Relaxed structures from a DFT study of these cases:
- methoxo(methyl)bis(methylcyclopentadienyl)hafnium adsorbed on a full inhibitor layer of (dimethylamino)trimethylsilane (bound by SiMe3(NMe2) → SiC5H14N* + ½ H2; 1.9 per nm²) on bare Ru(0001)
- the reaction Hf(MeCp)2Me(OMe) → C14H19HfO* + H* (by C-H scission; Hf(MeCp)2Me(OMe) = methoxo(methyl)bis(methylcyclopentadienyl)hafnium) at a full inhibitor layer of (dimethylamino)trimethylsilane (bound by SiMe3(NMe2) → SiC5H14N* + ½ H2; 1.9 per nm²) on bare Ru(0001)
- the reaction Hf(MeCp)2Me(OMe) → Hf(MeCp)2(OMe)* + Me* (Hf(MeCp)2Me(OMe) = methoxo(methyl)bis(methylcyclopentadienyl)hafnium) at a full inhibitor layer of (dimethylamino)trimethylsilane (bound by SiMe3(NMe2) → SiC5H14N* + ½ H2; 1.9 per nm²) on bare Ru(0001)
- the reaction [C5H14NSi]* + Hf(MeCp)2Me(OMe) → Me* + [C5H14NSi]Hf(MeCp)2(OMe)* (Hf(MeCp)2Me(OMe) = methoxo(methyl)bis(methylcyclopentadienyl)hafnium) at a full inhibitor layer of (dimethylamino)trimethylsilane (bound by SiMe3(NMe2) → SiC5H14N* + ½ H2; 1.9 per nm²) on bare Ru(0001)
- methoxo(methyl)bis(methylcyclopentadienyl)hafnium adsorbed on a full inhibitor layer of (dimethylamino)trimethylsilane (bound by SiMe3(NMe2) → SiC5H14N* + ½ H2; 1.9 per nm²), less one molecule per cell, on bare Ru(0001)
- the reaction Hf(MeCp)2Me(OMe) → C14H19HfO* + H* (by C-H scission; Hf(MeCp)2Me(OMe) = methoxo(methyl)bis(methylcyclopentadienyl)hafnium) at a full inhibitor layer of (dimethylamino)trimethylsilane (bound by SiMe3(NMe2) → SiC5H14N* + ½ H2; 1.9 per nm²), less one molecule per cell, on bare Ru(0001)

They can include metastable forms and reference structures, such as a clean host or a free molecule. Learned potentials proposed many of the starting structures, and made any amorphous part.

A slab (C29H62HfN3ORu100Si3), relaxed in r2SCAN+rVV10 with the first 50 atoms held:
199
Lattice="13.485 0 0 -6.7425 11.6784 0 0 0 30" pbc="T T F"
Ru 0 1.557 6
Ru 2.697 1.557 6
Ru 5.394 1.557 6
Ru 8.091 1.557 6
Ru 10.788 1.557 6
Ru -1.349 3.893 6
Ru 1.348 3.893 6
Ru 4.045 3.893 6
Ru 6.742 3.893 6
Ru 9.439 3.893 6
Ru -2.697 6.229 6
Ru 0 6.229 6
Ru 2.697 6.229 6
Ru 5.394 6.229 6
Ru 8.091 6.229 6
Ru -4.046 8.564 6
Ru -1.349 8.564 6
Ru 1.348 8.564 6
Ru 4.045 8.564 6
Ru 6.742 8.564 6
Ru -5.394 10.9 6
Ru -2.697 10.9 6
Ru 0 10.9 6
Ru 2.697 10.9 6
Ru 5.394 10.9 6
Ru 1.348 0.779 8.126
Ru 4.045 0.779 8.126
Ru 6.742 0.779 8.126
Ru 9.439 0.779 8.126
Ru 12.136 0.779 8.126
Ru 0 3.114 8.126
Ru 2.697 3.114 8.126
Ru 5.394 3.114 8.126
Ru 8.091 3.114 8.126
Ru 10.788 3.114 8.126
Ru -1.349 5.45 8.126
Ru 1.348 5.45 8.126
Ru 4.045 5.45 8.126
Ru 6.742 5.45 8.126
Ru 9.439 5.45 8.126
Ru -2.697 7.786 8.126
Ru 0 7.786 8.126
Ru 2.697 7.786 8.126
Ru 5.394 7.786 8.126
Ru 8.091 7.786 8.126
Ru -4.046 10.121 8.126
Ru -1.349 10.121 8.126
Ru 1.348 10.121 8.126
Ru 4.045 10.121 8.126
Ru 6.742 10.121 8.126
Ru 4.052 3.901 10.247
Ru 0.004 6.22 10.248
Ru 8.079 6.227 10.249
Ru -1.343 8.56 10.247
Ru 4.037 8.566 10.247
Ru 6.737 8.561 10.247
Ru 0.01 10.891 10.25
Ru 0.003 1.567 10.251
Ru 2.693 1.562 10.254
Ru 5.397 1.564 10.253
Ru 8.091 1.561 10.254
Ru 10.783 1.553 10.251
Ru -1.336 3.89 10.256
Ru 1.344 3.89 10.26
Ru 6.739 3.903 10.256
Ru 9.444 3.891 10.251
Ru -2.694 6.222 10.254
Ru 2.696 6.228 10.258
Ru 5.399 6.225 10.26
Ru -4.059 8.555 10.252
Ru 1.346 8.572 10.262
Ru -5.396 10.913 10.253
Ru -2.684 10.894 10.252
Ru 2.688 10.891 10.258
Ru 5.387 10.901 10.256
Ru 1.345 0.745 12.339
Ru 12.108 0.749 12.279
Ru 4.063 0.795 12.282
Ru 6.74 0.818 12.279
Ru 9.459 0.791 12.294
Ru 2.732 3.132 12.312
Ru 5.402 3.093 12.288
Ru 8.099 3.084 12.294
Ru 10.763 3.123 12.289
Ru 9.48 5.433 12.275
Ru -1.367 5.455 12.288
Ru 1.372 5.471 12.29
Ru 4.02 5.466 12.291
Ru -2.688 7.765 12.282
Ru 0.001 7.751 12.308
Ru 2.707 7.756 12.291
Ru 5.367 7.804 12.305
Ru 8.124 7.795 12.332
Ru -4.045 10.121 12.278
Ru -1.373 10.143 12.326
Ru 4.065 10.129 12.291
Ru 6.715 10.12 12.283
Ru -0.006 3.11 12.39
Ru 6.759 5.447 12.393
Ru 1.344 10.134 12.403
H 3.043 3.596 14.412
C 8.571 7.942 14.422
C -1.728 10.442 14.412
C 1.328 0.363 14.455
H 0.109 7.286 14.481
H 4.929 7.817 14.544
H 9.238 0.285 14.72
H 12.015 1.391 14.705
N -0.097 3.015 14.67
H 11.269 3.006 14.667
H 7.857 3.52 14.656
N 6.896 5.413 14.673
H -3.933 7.521 14.697
N 1.298 10.214 14.699
H -1.827 11.501 14.7
H 8.961 4.91 14.803
H -4.924 8.987 14.77
H -2.639 9.927 14.76
H -6.253 11.398 14.761
H -4.49 11.544 14.787
H 7.495 0.582 14.895
H 5.525 3.829 14.885
H 0.868 4.888 14.907
H -0.903 4.954 14.872
H 4.783 5.44 14.875
H 2.273 8.333 14.856
H 3.342 9.744 14.902
C -1.382 2.418 15.082
C 7.984 4.518 15.11
C -0.042 4.378 15.234
C 5.643 4.864 15.228
C 2.374 9.354 15.233
C 1.568 11.586 15.18
Si 1.255 1.984 15.321
C 2.838 2.968 15.302
Si 7.228 7.076 15.342
Si -0.325 9.668 15.325
H 3.688 2.289 15.41
H -1.367 7.443 15.432
C -0.337 7.801 15.353
C 5.609 8 15.396
H 5.802 9.076 15.412
H 2.849 3.67 16.144
H 4.917 11.14 16.078
H 12.001 2.395 16.173
H 7.977 4.398 16.199
H 0.222 7.439 16.223
H -0.074 4.358 16.334
H 5.659 4.866 16.328
H 5.043 7.733 16.296
H 2.36 9.342 16.334
H 1.702 11.602 16.271
H 9.632 2.598 16.597
C 7.74 6.839 17.142
C -0.422 10.168 17.137
C 0.901 1.751 17.161
H 7.138 1.802 17.243
H 8.731 6.391 17.248
C 4.888 10.979 17.164
H -0.553 11.243 17.273
H -0.036 1.229 17.355
H 4.361 10.037 17.35
H 5.922 10.859 17.515
H 1.711 1.147 17.582
C 9.613 2.968 17.613
H 7.781 7.829 17.609
H -1.304 9.68 17.564
H 0.883 2.695 17.715
H 7.036 6.238 17.725
H 0.439 9.855 17.733
O 10.989 0.36 17.797
H 6.503 3.285 17.949
H -1.819 3.809 17.889
C 7.139 2.416 18.146
C 10.692 3.583 18.298
C 8.517 2.866 18.495
H 8.022 0.042 18.911
H 6.676 1.846 18.951
Hf 10.459 1.361 19.367
H -0.013 0.356 19.522
C 10.25 3.886 19.608
C 8.929 3.419 19.74
H 5.623 9.617 19.677
C 8.641 0.112 19.809
H 2.167 10.767 20.089
C 12.704 0.593 20.245
H 3.978 9.535 20.315
H 10.837 4.361 20.379
H -0.505 2.78 20.544
C 4.991 9.884 20.524
H 8.002 0.504 20.609
H 8.316 3.477 20.629
C -1.05 1.877 20.77
C 5.035 11.353 20.787
H 5.352 9.328 21.394
C 10.932 0.404 21.663
C 11.342 1.754 21.666
H 10.892 2.551 22.237
H 3.368 11.669 22.229

A slab (C29H62HfN3ORu100Si3), relaxed in r2SCAN+rVV10 with the first 50 atoms held:
199
Lattice="13.485 0 0 -6.7425 11.6784 0 0 0 30" pbc="T T F"
Ru 0 1.557 6
Ru 2.697 1.557 6
Ru 5.394 1.557 6
Ru 8.091 1.557 6
Ru 10.788 1.557 6
Ru -1.349 3.893 6
Ru 1.348 3.893 6
Ru 4.045 3.893 6
Ru 6.742 3.893 6
Ru 9.439 3.893 6
Ru -2.697 6.229 6
Ru 0 6.229 6
Ru 2.697 6.229 6
Ru 5.394 6.229 6
Ru 8.091 6.229 6
Ru -4.046 8.564 6
Ru -1.349 8.564 6
Ru 1.348 8.564 6
Ru 4.045 8.564 6
Ru 6.742 8.564 6
Ru -5.394 10.9 6
Ru -2.697 10.9 6
Ru 0 10.9 6
Ru 2.697 10.9 6
Ru 5.394 10.9 6
Ru 1.348 0.779 8.126
Ru 4.045 0.779 8.126
Ru 6.742 0.779 8.126
Ru 9.439 0.779 8.126
Ru 12.136 0.779 8.126
Ru 0 3.114 8.126
Ru 2.697 3.114 8.126
Ru 5.394 3.114 8.126
Ru 8.091 3.114 8.126
Ru 10.788 3.114 8.126
Ru -1.349 5.45 8.126
Ru 1.348 5.45 8.126
Ru 4.045 5.45 8.126
Ru 6.742 5.45 8.126
Ru 9.439 5.45 8.126
Ru -2.697 7.786 8.126
Ru 0 7.786 8.126
Ru 2.697 7.786 8.126
Ru 5.394 7.786 8.126
Ru 8.091 7.786 8.126
Ru -4.046 10.121 8.126
Ru -1.349 10.121 8.126
Ru 1.348 10.121 8.126
Ru 4.045 10.121 8.126
Ru 6.742 10.121 8.126
Ru 2.694 1.565 10.237
Ru 5.399 1.57 10.246
Ru 4.048 3.893 10.249
Ru -2.688 6.218 10.246
Ru 0 6.228 10.25
Ru -1.34 8.558 10.236
Ru 4.044 8.569 10.25
Ru 6.735 8.56 10.242
Ru 5.382 10.898 10.25
Ru 0.008 1.566 10.253
Ru 8.094 1.558 10.254
Ru 10.785 1.559 10.258
Ru -1.338 3.888 10.253
Ru 1.35 3.886 10.257
Ru 6.742 3.903 10.256
Ru 9.441 3.888 10.252
Ru 2.698 6.228 10.258
Ru 5.403 6.232 10.26
Ru 8.078 6.23 10.253
Ru -4.06 8.571 10.254
Ru 1.343 8.571 10.262
Ru -5.38 10.908 10.253
Ru -2.699 10.883 10.251
Ru 0.007 10.887 10.251
Ru 2.69 10.894 10.256
Ru 1.307 0.757 12.34
Ru 4.036 0.767 12.297
Ru 6.716 0.797 12.299
Ru 9.451 0.805 12.298
Ru 12.137 0.752 12.307
Ru 2.726 3.12 12.29
Ru 5.365 3.128 12.287
Ru 8.112 3.091 12.296
Ru 10.762 3.111 12.295
Ru 4.027 5.445 12.293
Ru -1.319 5.467 12.285
Ru 1.358 5.477 12.292
Ru 9.469 5.456 12.299
Ru -2.696 7.798 12.296
Ru -0.003 7.762 12.295
Ru 2.713 7.769 12.294
Ru 5.371 7.807 12.294
Ru 8.136 7.756 12.344
Ru -4.048 10.118 12.302
Ru 4.053 10.091 12.291
Ru 6.757 10.107 12.3
Ru -1.352 10.164 12.332
Ru 0.018 3.154 12.401
Ru 6.706 5.439 12.409
Ru 1.381 10.104 12.413
C -1.192 11.48 14.034
C 0.07 0.291 14.071
C 9.185 6.908 14.053
H 12.423 0.527 14.188
H 6.318 0.661 14.171
H 9.558 5.81 14.165
H 4.632 0.245 14.473
H -3.448 7.477 14.483
H 6.885 10.954 14.512
N 0.079 3.179 14.724
H 11.501 2.681 14.846
H 6.489 3.352 14.834
H -1.629 4.414 14.816
N 6.708 5.449 14.752
H -0.962 7.877 14.839
N 1.34 10.183 14.75
H 3.14 11.28 14.832
H 8.427 0.603 14.866
H 3.132 2.076 14.881
H 8.172 3.905 14.879
H 1.96 4.153 14.91
H 4.695 4.845 14.922
H 0.554 5.228 14.882
H 4.93 6.598 14.947
H 1.472 8.075 14.964
H 6.161 8.632 14.958
H 3.017 8.933 15.018
C -1.29 3.447 15.209
C 7.159 4.124 15.234
C 2.12 11.347 15.233
Si 0.694 1.562 15.283
C 0.931 4.266 15.254
C 5.345 5.65 15.291
Si 7.82 6.774 15.317
C 1.968 8.975 15.331
Si -0.397 10.312 15.258
C -1.116 8.628 15.62
C 2.519 1.629 15.669
C 6.861 8.32 15.738
H -2.197 8.755 15.741
H 2.861 0.597 15.802
H 7.583 9.134 15.87
H -1.32 3.484 16.304
H 7.147 4.074 16.331
H 2.172 11.368 16.329
H 0.907 4.284 16.355
H 5.348 5.622 16.392
H 1.928 9.003 16.431
H 2.69 2.163 16.609
H -0.716 8.254 16.568
H 10.167 2.037 16.673
H 6.322 8.19 16.682
H 4.512 10.451 16.715
H 6.403 0.58 16.819
H 9.243 5.352 16.839
H 12.323 1.054 16.936
C 8.594 6.225 16.942
C -0.474 11.181 16.927
C -0.081 1.201 16.963
H 0.364 0.273 17.337
H 9.207 7.048 17.325
H -1.468 11.021 17.357
C 9.813 2.496 17.584
H 0.259 10.81 17.65
H 7.7 1.822 17.669
H 0.139 1.983 17.698
H 7.847 5.994 17.708
C 4.389 10.316 17.798
H 3.883 9.356 17.96
C 8.514 2.374 18.111
H 5.391 10.251 18.24
H -1.861 3.512 18.401
O 3.65 11.357 18.352
C 10.585 3.24 18.507
C 8.449 3.087 19.34
C 9.732 3.62 19.577
H 7.404 0.227 19.717
Hf 10.096 1.086 19.651
H 13.083 0.037 19.803
H 6.692 4.208 19.79
H 6.534 2.478 20.092
C 7.221 3.321 20.154
H 10.016 4.22 20.429
C 8.183 0.239 20.486
C 12.361 0.395 20.523
H -0.769 2.594 20.515
H 5.286 9.356 20.467
H 3.566 9.48 20.836
H 1.596 10.88 20.806
C 12.156 1.747 20.883
H 7.46 3.49 21.205
C 4.565 9.782 21.163
C 4.698 11.269 21.235
H 7.779 0.779 21.348
C 11.102 1.786 21.827
C 10.661 0.46 22.036
H 4.738 9.33 22.142
H 10.707 2.668 22.308
H 9.861 0.156 22.694

A slab (C15H42N3Ru100Si3), relaxed in r2SCAN+rVV10 with the first 50 atoms held:
163
Lattice="13.485 0 0 -6.7425 11.6784 0 0 0 25" pbc="T T F"
Ru 0 1.557 6
Ru 2.697 1.557 6
Ru 5.394 1.557 6
Ru 8.091 1.557 6
Ru 10.788 1.557 6
Ru -1.349 3.893 6
Ru 1.348 3.893 6
Ru 4.045 3.893 6
Ru 6.742 3.893 6
Ru 9.439 3.893 6
Ru -2.697 6.229 6
Ru 0 6.229 6
Ru 2.697 6.229 6
Ru 5.394 6.229 6
Ru 8.091 6.229 6
Ru -4.046 8.564 6
Ru -1.349 8.564 6
Ru 1.348 8.564 6
Ru 4.045 8.564 6
Ru 6.742 8.564 6
Ru -5.394 10.9 6
Ru -2.697 10.9 6
Ru 0 10.9 6
Ru 2.697 10.9 6
Ru 5.394 10.9 6
Ru 1.348 0.779 8.126
Ru 4.045 0.779 8.126
Ru 6.742 0.779 8.126
Ru 9.439 0.779 8.126
Ru 12.136 0.779 8.126
Ru 0 3.114 8.126
Ru 2.697 3.114 8.126
Ru 5.394 3.114 8.126
Ru 8.091 3.114 8.126
Ru 10.788 3.114 8.126
Ru -1.349 5.45 8.126
Ru 1.348 5.45 8.126
Ru 4.045 5.45 8.126
Ru 6.742 5.45 8.126
Ru 9.439 5.45 8.126
Ru -2.697 7.786 8.126
Ru 0 7.786 8.126
Ru 2.697 7.786 8.126
Ru 5.394 7.786 8.126
Ru 8.091 7.786 8.126
Ru -4.046 10.121 8.126
Ru -1.349 10.121 8.126
Ru 1.348 10.121 8.126
Ru 4.045 10.121 8.126
Ru 6.742 10.121 8.126
Ru 2.694 1.565 10.24
Ru 5.397 1.569 10.246
Ru 8.096 1.56 10.249
Ru 4.046 3.892 10.249
Ru 9.441 3.888 10.249
Ru -2.687 6.22 10.246
Ru -1.339 8.561 10.24
Ru 4.044 8.567 10.25
Ru 6.735 8.559 10.241
Ru 5.383 10.895 10.246
Ru 0.008 1.567 10.252
Ru 10.782 1.56 10.252
Ru -1.338 3.887 10.255
Ru 1.348 3.885 10.26
Ru 6.742 3.904 10.255
Ru -0.002 6.227 10.25
Ru 2.698 6.227 10.256
Ru 5.402 6.231 10.26
Ru 8.078 6.23 10.251
Ru -4.058 8.57 10.253
Ru 1.342 8.569 10.26
Ru -5.383 10.907 10.253
Ru -2.697 10.886 10.253
Ru 0.006 10.887 10.252
Ru 2.687 10.894 10.255
Ru 12.128 0.75 12.297
Ru 1.307 0.755 12.339
Ru 4.04 0.77 12.302
Ru 6.726 0.803 12.297
Ru 9.446 0.804 12.294
Ru 2.722 3.119 12.294
Ru 5.362 3.132 12.286
Ru 8.113 3.094 12.292
Ru 10.761 3.107 12.293
Ru 4.027 5.443 12.293
Ru -1.316 5.463 12.288
Ru 1.356 5.472 12.293
Ru 9.47 5.455 12.296
Ru -2.694 7.797 12.3
Ru -0.005 7.76 12.294
Ru 2.715 7.769 12.291
Ru 5.372 7.805 12.294
Ru 8.138 7.758 12.339
Ru -4.046 10.119 12.299
Ru 4.046 10.088 12.288
Ru 6.755 10.114 12.302
Ru -1.349 10.17 12.34
Ru 0.012 3.146 12.41
Ru 6.709 5.442 12.409
Ru 1.372 10.09 12.41
C 0.041 0.232 14.035
C 9.218 6.915 14.037
C -1.163 11.544 14.028
H 6.358 0.728 14.149
H 12.39 0.472 14.155
H 9.586 5.815 14.155
H 4.666 0.334 14.457
H -3.414 7.483 14.468
H 6.841 10.887 14.466
N 0.041 3.105 14.754
H 6.497 3.377 14.833
H -1.651 4.359 14.839
N 6.732 5.47 14.751
N 1.313 10.084 14.751
H 3.263 10.881 14.846
H 8.725 0.423 14.863
H 11.455 2.631 14.882
H 8.182 3.916 14.866
H 1.937 4.047 14.945
H 4.715 4.885 14.941
H 0.55 5.143 14.945
H 1.137 7.976 14.941
H 2.793 8.593 14.946
H 3.063 1.974 14.979
H 4.967 6.635 14.952
H -1.215 8.071 14.982
H 6.2 8.652 14.973
C -1.328 3.391 15.239
C 7.174 4.141 15.231
C 2.265 11.11 15.236
Si 0.621 1.469 15.3
C 0.913 4.17 15.299
C 5.374 5.685 15.299
Si 7.856 6.792 15.301
C 1.773 8.787 15.299
Si -0.391 10.423 15.299
C 2.437 1.488 15.731
C 6.923 8.347 15.734
C -1.305 8.857 15.735
H 2.765 0.444 15.8
H -2.368 9.115 15.806
H 7.66 9.153 15.823
H -1.361 3.432 16.336
H 7.163 4.089 16.328
H 2.307 11.131 16.333
H 0.897 4.167 16.4
H 5.386 5.666 16.4
H 1.774 8.801 16.399
H 2.602 1.959 16.705
H 6.418 8.242 16.699
H -0.986 8.471 16.708
H 6.885 0.702 16.786
H 12.159 0.923 16.797
H 9.307 5.382 16.8
C -0.249 1.058 16.918
C 8.645 6.243 16.92
C -0.298 11.389 16.912
H 0.159 0.114 17.292
H 9.251 7.071 17.299
H -1.318 11.528 17.283
H -0.085 1.812 17.694
H 7.908 6.002 17.691
H 0.262 10.862 17.689

A slab (C15H42N3Ru100Si3), relaxed in r2SCAN+rVV10 with the first 50 atoms held:
163
Lattice="13.485 0 0 -6.7425 11.6784 0 0 0 25" pbc="T T F"
Ru 0 1.557 6
Ru 2.697 1.557 6
Ru 5.394 1.557 6
Ru 8.091 1.557 6
Ru 10.788 1.557 6
Ru -1.349 3.893 6
Ru 1.348 3.893 6
Ru 4.045 3.893 6
Ru 6.742 3.893 6
Ru 9.439 3.893 6
Ru -2.697 6.229 6
Ru 0 6.229 6
Ru 2.697 6.229 6
Ru 5.394 6.229 6
Ru 8.091 6.229 6
Ru -4.046 8.564 6
Ru -1.349 8.564 6
Ru 1.348 8.564 6
Ru 4.045 8.564 6
Ru 6.742 8.564 6
Ru -5.394 10.9 6
Ru -2.697 10.9 6
Ru 0 10.9 6
Ru 2.697 10.9 6
Ru 5.394 10.9 6
Ru 1.348 0.779 8.126
Ru 4.045 0.779 8.126
Ru 6.742 0.779 8.126
Ru 9.439 0.779 8.126
Ru 12.136 0.779 8.126
Ru 0 3.114 8.126
Ru 2.697 3.114 8.126
Ru 5.394 3.114 8.126
Ru 8.091 3.114 8.126
Ru 10.788 3.114 8.126
Ru -1.349 5.45 8.126
Ru 1.348 5.45 8.126
Ru 4.045 5.45 8.126
Ru 6.742 5.45 8.126
Ru 9.439 5.45 8.126
Ru -2.697 7.786 8.126
Ru 0 7.786 8.126
Ru 2.697 7.786 8.126
Ru 5.394 7.786 8.126
Ru 8.091 7.786 8.126
Ru -4.046 10.121 8.126
Ru -1.349 10.121 8.126
Ru 1.348 10.121 8.126
Ru 4.045 10.121 8.126
Ru 6.742 10.121 8.126
Ru -0.001 1.573 10.226
Ru 1.341 3.89 10.242
Ru 4.05 3.899 10.247
Ru 9.438 3.896 10.246
Ru -2.696 6.225 10.244
Ru 8.093 6.219 10.248
Ru -4.04 8.558 10.245
Ru -1.35 8.556 10.25
Ru 1.354 8.553 10.213
Ru 6.748 8.558 10.227
Ru -2.701 10.898 10.245
Ru -0.01 10.911 10.23
Ru 2.7 1.553 10.253
Ru 5.393 1.56 10.26
Ru 8.094 1.557 10.258
Ru 10.792 1.554 10.268
Ru -1.342 3.888 10.251
Ru 6.74 3.892 10.251
Ru 0.002 6.226 10.253
Ru 2.702 6.238 10.258
Ru 5.401 6.22 10.264
Ru 4.035 8.566 10.282
Ru -5.395 10.896 10.258
Ru 2.707 10.899 10.26
Ru 5.39 10.897 10.291
Ru 1.366 0.776 12.318
Ru 4.063 0.767 12.305
Ru 6.724 0.787 12.29
Ru 9.432 0.796 12.3
Ru 12.154 0.803 12.335
Ru 2.743 3.134 12.29
Ru 5.368 3.084 12.292
Ru 8.105 3.084 12.292
Ru 10.756 3.126 12.294
Ru -1.345 5.438 12.312
Ru 1.364 5.407 12.292
Ru 9.478 5.45 12.28
Ru 4.006 5.465 12.292
Ru -2.702 7.791 12.288
Ru -0.01 7.769 12.316
Ru 5.399 7.776 12.316
Ru 8.08 7.779 12.325
Ru -4.012 10.121 12.293
Ru -1.402 10.142 12.289
Ru 1.311 10.127 12.271
Ru 6.759 10.078 12.315
Ru 0.021 3.12 12.38
Ru 6.78 5.397 12.383
Ru 2.662 7.795 12.377
Ru 4.02 10.143 12.396
C 1.373 8.644 13.938
C 0.106 1.706 13.985
C 6.871 8.208 14.045
H 0.876 9.737 13.996
H 0.981 0.949 14.166
H 12.657 1.082 14.233
H 5.743 7.956 14.173
H 0.48 8.03 14.292
H -1.191 5.415 14.52
H 6.969 9.234 14.464
H 8.777 0.054 14.635
H 10.426 0.711 14.714
N 6.91 5.313 14.688
H -3.522 6.36 14.744
H 7.45 3.273 14.797
H 8.823 4.394 14.833
H 4.815 5.651 14.774
H 10.816 3.432 14.915
H 5.303 3.964 14.888
H 2.195 4.256 14.983
N 3.573 10.294 14.959
C 3.003 11.642 15.142
C 7.804 4.241 15.181
C 5.563 4.981 15.201
Si 7.548 6.935 15.235
H 2.809 2.673 15.433
Si 2.405 9.004 15.437
H 5.538 10.939 15.362
C -0.736 5.227 15.531
H 0.306 5.541 15.469
C 9.394 6.901 15.506
H -3.726 7.934 15.479
Si 0.366 2.664 15.612
H 4.131 7.248 15.565
C 2.06 3.431 15.688
H 5.233 9.243 15.748
C 4.802 10.239 15.765
C 11.25 3.421 15.939
N -0.856 3.854 15.928
H 2.577 6.675 16.137
H 9.599 0.203 16.206
H -1.278 5.887 16.222
C 3.264 7.527 16.155
H 11.159 2.407 16.332
H 7.795 4.195 16.281
H 5.524 5.033 16.298
H 0.631 10.492 16.41
H 9.624 6.479 16.49
H 10.64 4.086 16.562
H 2.272 3.788 16.702
H 0.954 0.569 16.797
C 1.277 9.688 16.771
H 4.606 10.512 16.813
C 0.25 1.386 16.983
H 5.8 7.319 17.039
C 6.884 7.251 16.969
H 12.741 0.945 17.07
H 0.629 8.882 17.128
H 3.569 7.701 17.19
H 7.302 8.2 17.322
H 1.835 10.062 17.634
H 7.22 6.477 17.665
H 0.5 1.836 17.946
